Relaxed surfaces of WCrNi2O8 (P2)

Miller indices refer to the conventional cell with roughly a = 4.5 Å, b = 5.6 Å, c = 4.9 Å, beta = 90.3°. A slab's termination, or an adsorbate's site, needn't be the most stable one. Unless it was free, the lattice is the bulk crystal's, which may come from another functional.

A (010) slab (4 Cr, 8 Ni, 32 O and 4 W atoms), relaxed in r2SCAN with the first 24 atoms held:
48
Lattice="4.7828 0 0 -0.0383 8.9731 0 0 0 24.6591" pbc="T T F"
O 4.031 1.178 10.172
O 0.733 3.309 10.172
O 4.012 5.664 10.172
O 0.714 7.795 10.172
Ni 2.382 2.243 10.391
Ni 2.363 6.73 10.391
W 0 0 11.33
W -0.019 4.487 11.33
O 1.535 1.019 11.719
O 3.229 3.468 11.719
O 1.516 5.505 11.719
O 3.21 7.954 11.719
O 3.872 0.968 12.94
O 0.892 3.518 12.94
O 3.853 5.455 12.94
O 0.872 8.005 12.94
Cr 2.391 0 13.345
Cr 2.372 4.487 13.345
Ni -0.01 2.243 14.186
Ni -0.029 6.73 14.186
O 1.674 1.12 14.362
O 3.089 3.366 14.362
O 1.655 5.607 14.362
O 3.07 7.853 14.362
O 3.052 4.901 6.701
O 1.659 8.543 6.71
O 3.834 1.038 7.3
O 0.92 3.439 7.303
Cr 2.594 0.141 7.868
Cr 2.162 4.338 7.866
Ni 4.772 2.239 8.58
Ni -0.028 6.731 8.713
O 1.62 1.127 8.844
O 3.14 3.356 8.842
O 1.546 5.67 8.761
O 3.178 7.787 8.766
O 3.951 1.178 15.77
O 0.773 3.252 15.798
O 3.931 5.662 15.776
O 0.754 7.738 15.8
Ni 2.402 2.292 15.855
Ni 2.385 6.78 15.853
W 4.5 4.303 16.843
W 4.482 8.792 16.839
O 3.106 3.323 17.366
O 3.087 7.815 17.365
O 0.621 0.476 18.146
O 0.599 4.955 18.153

A (100) slab (8 Cr, 16 Ni, 64 O and 8 W atoms, net moment 4 μB), relaxed in r2SCAN:
96
Lattice="4.7828 0 0 0 11.1402 0 0 0 32.6861" pbc="T T F"
Ni 2.75 9.453 8.001
O 4.096 3.316 8.095
O 1.144 5.413 8.227
O 1.798 2.102 8.292
O 3.665 6.106 8.447
O 3.735 0.35 8.483
Ni 0.361 7.125 8.487
O 1.985 7.832 8.543
O 4.422 8.855 8.513
O 1.486 10.651 8.514
W 4.654 4.46 9.208
Cr 2.418 1.096 9.281
Cr 2.544 6.609 9.821
W 0.081 10.227 9.845
O 3.116 4.903 10.366
O 0.827 6.457 10.401
O 0.873 0.688 10.454
O 3.109 2.028 10.538
O 0.7 3.477 10.531
O 3.305 10.404 10.727
O 3.253 7.617 10.909
O 0.905 9.078 10.932
Ni 2.325 3.625 11.622
Ni 4.744 1.934 11.668
Ni 0.138 7.498 11.984
Ni 2.512 9.191 12.062
O 3.976 3.451 12.739
O 1.645 2.089 12.822
O 1.499 4.966 12.907
O 3.862 0.662 13.051
O 1.787 7.634 13.093
O 4.173 9.041 13.059
O 3.964 6.248 13.161
O 1.63 10.586 13.157
Cr 2.414 1.073 13.88
W 4.775 4.608 13.856
Cr 2.449 6.625 14.304
W 0.084 10.193 14.301
O 0.89 0.698 15.011
O 3.214 5.004 15.006
O 3.061 2.085 15.087
O 0.687 3.49 15.137
O 0.991 6.218 15.109
O 3.333 10.558 15.215
O 3.208 7.66 15.339
O 0.873 9.024 15.408
Ni 4.734 1.926 16.201
Ni 2.336 3.676 16.176
Ni 0.107 7.496 16.485
Ni 2.505 9.246 16.51
O 1.632 2.09 17.347
O 3.967 3.454 17.278
O 1.508 4.987 17.472
O 4.154 9.06 17.549
O 3.85 0.648 17.577
O 1.78 7.655 17.599
O 3.95 6.268 17.675
O 1.626 10.574 17.68
Cr 2.392 1.055 18.382
W 4.756 4.623 18.385
Cr 2.427 6.643 18.806
W 0.065 10.178 18.831
O 0.876 0.678 19.525
O 3.211 5.016 19.529
O 3.054 2.064 19.593
O 0.667 3.471 19.627
O 0.978 6.232 19.635
O 3.341 10.536 19.779
O 3.195 7.659 19.864
O 0.865 9.021 19.947
Ni 2.328 3.621 20.624
Ni 4.702 1.928 20.702
Ni 0.096 7.504 21.018
Ni 2.516 9.196 21.064
O 1.587 2.047 21.777
O 3.936 3.507 21.754
O 1.535 4.834 21.959
O 1.732 7.598 22.148
O 3.967 6.258 22.232
O 4.14 9.048 22.155
O 4.013 0.887 22.285
O 1.724 10.473 22.321
W 4.759 4.657 22.841
Cr 2.296 1.039 22.865
Cr 2.422 6.666 23.405
W 0.186 10.03 23.478
O 2.855 2.262 24.144
O 1.175 0.536 24.24
Ni 4.479 1.555 24.199
O 0.419 3.285 24.173
O 3.355 5.081 24.172
O 1.106 5.92 24.203
O 3.042 7.673 24.394
O 3.696 10.983 24.459
O 0.744 8.886 24.592
Ni 2.09 3.882 24.685

A (11-1) slab (8 Cr, 16 Ni, 64 O and 8 W atoms), relaxed in r2SCAN with the first 40 atoms held:
96
Lattice="7.3418 0 0 1.0852 11.5589 0 0 0 25.4285" pbc="T T F"
O 2.126 2.69 10.651
O 6.34 8.469 10.651
Cr 6.581 1.575 11.147
Ni 1.218 4.396 11.061
Cr 3.453 7.355 11.147
Ni 5.432 10.175 11.061
O 3.106 0.142 11.25
O 7.319 5.922 11.25
O 6.886 3.206 11.378
O 3.758 8.985 11.378
W 3.494 1.891 11.536
W 7.708 7.671 11.536
Ni 5.655 4.81 11.572
Ni 2.527 10.59 11.572
O 0.479 0.781 11.945
O 4.692 6.56 11.945
O 4.123 3.74 12.277
O 0.995 9.52 12.277
O 5.31 1.365 12.425
O 2.181 7.145 12.425
O 1.674 4.396 13.004
O 5.887 10.175 13.004
O 2.79 1.994 13.279
O 7.004 7.774 13.279
O 6.352 4.977 13.468
O 3.224 10.757 13.468
Ni 1.23 0.904 13.878
Ni 5.444 6.683 13.878
Cr 3.466 3.863 13.964
Cr 7.679 9.642 13.964
O 7.332 2.43 14.067
O 4.204 8.209 14.067
O 3.77 5.493 14.195
O 7.984 11.272 14.195
Ni 5.668 1.318 14.389
W 7.72 4.179 14.353
Ni 2.539 7.098 14.389
W 4.592 9.958 14.353
O 4.705 3.068 14.762
O 1.576 8.848 14.762
O 6.401 4.151 7.161
O 3.273 9.93 7.161
O 0.456 0.067 7.446
O 4.67 5.846 7.446
O 5.192 0.574 7.756
O 2.064 6.353 7.756
O 3.04 3.65 8.235
O 7.253 9.429 8.235
Ni 4.194 2.068 8.326
Ni 1.066 7.847 8.326
O 2.608 0.974 8.365
O 6.822 6.753 8.365
Cr 6.503 5.045 8.454
Cr 3.374 10.824 8.454
W 3.363 5.466 8.562
W 7.576 11.245 8.562
Ni 1.41 2.53 8.833
Ni 5.624 8.31 8.833
O 0.516 4.303 9.176
O 4.729 10.083 9.176
O 7.196 1.502 9.46
O 4.068 7.281 9.46
O 5.27 4.768 9.621
O 2.142 10.547 9.621
O 4.759 2.16 10.185
O 1.631 7.939 10.185
O 2.758 5.543 10.42
O 6.971 11.323 10.42
O 4.169 0.193 15.15
O 1.04 5.972 15.15
O 2.224 3.621 15.266
O 6.438 9.4 15.266
O 1.656 0.884 15.713
O 5.87 6.664 15.713
O 7.04 4.231 16.129
O 3.912 10.01 16.129
O 6.389 1.478 16.388
O 3.261 7.258 16.388
Ni 5.401 3.206 16.621
Ni 2.273 8.985 16.621
Cr 3.62 0.241 16.932
Cr 7.833 6.021 16.932
W 0.574 0.793 17.095
O 3.857 1.952 17.138
W 4.788 6.573 17.095
O 0.729 7.732 17.138
Ni 2.581 3.518 17.218
Ni 6.795 9.297 17.218
O 4.274 4.73 17.303
O 1.146 10.51 17.303
O 1.685 5.227 17.661
O 5.899 11.007 17.661
O 2.351 0.03 17.99
O 1.077 2.231 18.038
O 6.564 5.81 17.99
O 5.29 8.01 18.038

A (111) slab (8 Cr, 16 Ni, 64 O and 8 W atoms), relaxed in r2SCAN with the first 42 atoms held:
96
Lattice="7.3418 0 0 -1.1351 11.5224 0 0 0 26.2399" pbc="T T F"
O 3.582 3.247 10.965
O -0.656 9.008 10.965
O 7.239 0.057 11.103
O 3 5.818 11.103
Ni 4.334 1.382 11.49
Ni 0.095 7.143 11.49
O 1.071 2.9 11.638
Cr 2.343 4.193 11.576
O 4.174 8.661 11.638
Cr 5.446 9.955 11.576
O 0.551 5.244 11.896
O 3.654 11.005 11.896
Ni 1.429 0.969 12.002
W 6.598 3.879 11.966
Ni 4.533 6.73 12.002
W 2.359 9.64 11.966
O 5.893 2.196 12.431
O 1.655 7.957 12.431
O 5.23 4.911 12.562
O 0.991 10.672 12.562
O 3.094 1.516 13.022
O 6.197 7.278 13.022
O 2.648 4.309 13.218
O 5.751 10.07 13.218
O 0.466 0.97 13.791
O 3.569 6.731 13.791
O -0.116 3.541 13.929
O 2.988 9.303 13.929
Ni 4.321 4.867 14.316
Ni 0.083 10.628 14.316
Cr 6.569 1.917 14.402
Cr 2.33 7.678 14.402
O 5.297 0.624 14.463
O 1.059 6.385 14.463
O 4.777 2.967 14.722
O 0.539 8.728 14.722
W 3.482 1.602 14.792
Ni 1.417 4.454 14.828
W 6.585 7.364 14.792
Ni 4.52 10.215 14.828
O 5.881 5.681 15.257
O 1.642 11.442 15.257
O 6.028 0.305 7.298
O 1.79 6.066 7.298
O 3 2.121 8.251
O 6.555 5.334 8.254
O 6.104 7.882 8.251
O 2.317 11.095 8.254
O 4.105 5.152 8.693
O -0.133 10.913 8.693
Cr 2.399 0.697 8.827
O 0.569 1.754 8.834
Ni 0.157 3.645 8.808
Cr 5.502 6.458 8.827
O 3.672 7.515 8.834
Ni 3.26 9.406 8.808
W 6.554 0.37 8.917
W 2.315 6.131 8.917
Ni 4.422 3.248 9.216
Ni 0.184 9.01 9.216
O 1.683 4.457 9.577
O 4.787 10.218 9.577
O 5.249 1.451 9.681
O 1.011 7.212 9.681
O 6.165 3.744 10.204
O 1.927 9.506 10.204
O 2.669 0.78 10.471
O 5.772 6.541 10.471
O 2.141 2.666 15.423
O 5.245 8.428 15.424
O 3.076 5.071 15.844
O 6.179 10.832 15.844
O 6.926 2.074 16.049
O 2.688 7.836 16.048
O 0.442 4.41 16.694
O 3.546 10.172 16.695
O 4.145 1.284 16.804
O -0.093 7.045 16.804
Ni 1.358 2.597 17.19
Ni 4.464 8.36 17.192
Cr 6.643 5.461 17.415
Cr 2.404 11.222 17.414
Ni 5.658 2.228 17.494
Ni 1.42 7.99 17.494
O 5.258 4.141 17.576
W 3.462 5.155 17.577
O 1.02 9.902 17.575
W -0.777 10.917 17.577
O 1.798 0.722 17.695
O 4.902 6.483 17.695
O 6.594 0.66 18.222
O 2.729 3.641 18.216
O 2.357 6.421 18.222
O 5.834 9.402 18.219
O -0.247 5.506 18.898
O 2.856 11.267 18.897
